Relaxed point defects in CoNiBeSi (P21)

Each is one defect in a periodic cell, named by the atoms that it adds and removes. Nearby atoms may have rearranged, and its site needn't be the most stable one. Unless it was free, the lattice is the bulk crystal's, which may come from another functional.

One interstitial H atom (Be16Co16HNi16Si16, net moment 15.5 μB), relaxed in r2SCAN with the lattice free:
65
Lattice="-0.0034 8.6651 0.0029 -8.5765 -21.6592 0.0428 12.8193 21.6604 8.5524" pbc="T T T"
Si -1.411 -3.671 0.446
Si -1.418 0.665 0.447
Si -5.701 -12.331 0.462
Co -4.903 -10.211 0.492
Si -5.711 -7.989 0.473
Co -4.905 -5.878 0.496
Co -0.611 -1.55 0.482
Co -0.616 2.783 0.476
Ni -2.761 -4.935 1.709
Ni -2.76 -0.6 1.721
Ni 1.528 3.723 1.682
Be 0.633 5.817 1.75
Ni 1.525 8.062 1.677
Be -3.66 -7.169 1.777
Be -3.66 -2.838 1.78
Be 0.625 1.489 1.754
Be -0.639 -0.67 2.548
Be -0.642 3.654 2.537
Be 3.647 7.989 2.514
Be 3.645 12.318 2.518
Ni -1.541 -7.103 2.609
Ni -1.534 -2.766 2.611
Ni 2.752 5.888 2.586
Ni 2.749 10.222 2.583
Co 0.606 0.622 3.819
Si 1.406 2.825 3.843
Co 0.601 4.941 3.817
Si 1.402 7.167 3.818
Co 4.89 9.278 3.796
Si 5.689 11.491 3.827
Co 4.883 13.612 3.798
Si 5.685 15.822 3.829
Si -1.451 -8.003 4.74
Si -1.459 -3.685 4.732
Si 2.84 4.995 4.734
Si 2.847 9.331 4.723
Co -0.638 -5.885 4.781
Co -0.646 -1.569 4.788
Co 3.637 7.114 4.758
Co 3.646 11.446 4.759
Be 0.602 -3.005 6.026
Ni 1.535 -0.6 6.006
Ni 1.517 3.689 5.993
Be 4.882 5.828 6.039
Ni 5.788 8.052 5.969
Be 4.883 10.147 6.038
Ni 5.764 12.396 5.961
Be 0.603 1.5 6.073
H 8.717 20.234 6.062
Be 3.624 3.654 6.829
Be 3.628 7.979 6.835
Be 7.916 16.654 6.806
Ni 2.728 1.559 6.896
Ni 2.718 5.889 6.903
Ni 7 10.209 6.874
Be 7.751 12.43 6.911
Ni 7.006 14.57 6.866
Co 4.871 4.948 8.107
Si 5.669 7.163 8.137
Co 4.863 9.28 8.107
Si 5.665 11.491 8.139
Co 9.16 13.614 8.1
Si 9.965 15.821 8.124
Co 9.163 17.943 8.085
Si 9.98 20.155 8.156
